Relaxed surfaces of Zr4N5 (C2/m)

Miller indices refer to the conventional cell with roughly a = 10.8 Å, b = 3.2 Å, c = 8.1 Å, beta = 122.5°. A slab's termination, or an adsorbate's site, needn't be the most stable one. Unless it was free, the lattice is the bulk crystal's, which may come from another functional.

A (51-3) slab (30 N and 24 Zr atoms), relaxed in r2SCAN:
54
Lattice="7.1048 0 0 -1.0551 9.6378 0 0 0 25.2325" pbc="T T F"
N 0.839 9.634 7.573
Zr 1.978 7.865 7.995
Zr 6.07 8.846 7.959
N 4.043 8.218 8.147
N 2.521 5.812 8.236
N -0.317 6.976 8.381
Zr 4.535 6.107 8.755
Zr 0.689 5.046 8.916
N 5.66 4.295 9.155
N 1.137 2.899 9.336
Zr 2.225 1 9.427
Zr 6.167 2.29 9.613
N 0.024 0.002 9.945
N 4.317 1.268 9.873
N 1.824 8.424 9.98
Zr 3.847 8.844 10.325
Zr -0.03 7.616 10.586
N 4.806 6.798 10.761
N 0.589 5.493 11.012
Zr 5.434 4.719 11.334
Zr 1.539 3.487 11.406
N 2.088 1.377 11.676
N 6.365 2.611 11.701
N 3.58 3.859 11.719
Zr 4.096 1.722 12.068
Zr 0.262 0.534 12.203
N 4.089 9.411 12.441
N -0.233 8.073 12.792
Zr 4.648 7.312 13.03
Zr 0.815 6.124 13.165
N 1.331 3.988 13.514
N 5.651 5.236 13.531
N 2.823 6.469 13.556
Zr 3.372 4.36 13.826
Zr 6.581 3.127 13.898
N 4.322 2.354 14.22
N 0.105 1.049 14.471
Zr 4.941 0.231 14.647
Zr 0.009 8.641 14.908
N 4.886 7.844 15.288
N 2.032 9.061 15.253
N 0.594 6.578 15.36
Zr 5.849 5.557 15.62
Zr 2.686 6.847 15.806
N 3.774 4.948 15.897
N 6.356 3.552 16.077
Zr 4.222 2.8 16.316
Zr 0.376 1.74 16.477
N 5.228 0.87 16.851
N 2.39 2.035 16.996
N -0.187 9.266 17.085
Zr 1.877 9.619 17.238
Zr 4.891 8.638 17.274
N 3.017 7.85 17.66

A (31-3) slab (30 N and 24 Zr atoms), relaxed in r2SCAN:
54
Lattice="7.2411 0 0 2.4704 8.0721 0 0 0 26.2183" pbc="T T F"
N 6.368 4.305 7.447
Zr 8.291 4.991 7.675
N 3.143 5.617 7.803
Zr 5.282 6.007 7.967
N 7.573 6.834 8.131
N 6.296 1.399 8.377
Zr 2.527 7.683 8.422
N 4.679 8.063 8.439
Zr 4.256 0.853 8.616
Zr 6.228 3.225 9.247
N 4.104 2.817 9.465
N 8.277 4.28 9.659
Zr 3.274 4.694 9.847
N 5.374 5.567 10.053
Zr 7.531 6.345 10.381
N 2.502 6.944 10.423
N 4.263 0.215 10.566
Zr 4.594 7.774 10.666
N 1.949 1.577 11.55
Zr 4.109 2.088 11.576
N 6.152 2.956 11.721
Zr 8.287 3.432 11.866
N 3.251 4.244 12.095
Zr 5.406 5.054 12.273
N 7.609 5.567 12.453
Zr 2.444 6.451 12.624
N 4.582 6.973 12.656
N 7.013 0.265 13.562
Zr 1.91 0.787 13.595
N 3.986 1.672 13.766
Zr 6.189 2.184 13.946
N 1.103 2.994 14.123
Zr 3.309 3.807 14.352
N 5.443 4.282 14.497
Zr 7.487 5.151 14.642
N 2.406 5.661 14.669
Zr 9.472 7.536 15.553
N 7.333 7.024 15.652
N 1.852 0.295 15.796
Zr 4.064 0.893 15.837
N 6.222 1.671 16.165
Zr 1.081 2.545 16.371
N 3.318 2.958 16.559
N 7.491 4.422 16.753
Zr 5.368 4.014 16.971
Zr 7.339 6.385 17.602
N 5.3 5.84 17.841
N 9.387 7.247 17.779
Zr 4.298 7.627 17.796
N 4.023 0.405 18.087
Zr 6.314 1.232 18.251
N 1.211 1.622 18.416
Zr 3.305 2.247 18.543
N 5.227 2.933 18.772

A (11-1) slab (20 N and 16 Zr atoms), relaxed in r2SCAN:
36
Lattice="5.6258 0 0 -0.5146 7.0861 0 0 0 26.2538" pbc="T T F"
N 1.162 5.387 7.695
N 5.384 2.059 7.842
Zr 0.792 0.181 7.96
Zr -0.281 4.095 8.461
N 4.246 6.323 8.758
Zr 3.709 1.45 8.957
N 3.435 3.477 9.349
Zr 2.411 5.313 9.395
N 1.88 0.29 9.82
N 0.438 4.444 10.45
Zr 5.099 6.599 10.825
N 4.522 1.319 10.875
Zr 4.287 3.358 11.406
N 3.243 5.497 11.643
Zr 2.669 0.581 11.863
N 2.483 2.621 12.36
Zr 1.426 4.401 12.5
N 0.476 6.498 12.838
N 5.128 3.673 13.416
Zr 4.179 5.77 13.754
N 3.636 0.464 13.894
Zr 3.45 2.503 14.391
N 2.361 4.674 14.611
Zr 1.318 6.813 14.848
N 1.597 1.766 15.379
Zr 0.506 3.572 15.429
N 5.166 5.726 15.804
N 4.239 2.794 16.434
Zr 3.194 4.857 16.859
N 2.17 6.693 16.905
Zr 2.411 1.634 17.297
N 1.359 3.848 17.495
Zr 0.259 6.076 17.793
Zr 5.327 2.904 18.294
N 0.736 1.025 18.411
N 4.442 4.783 18.559
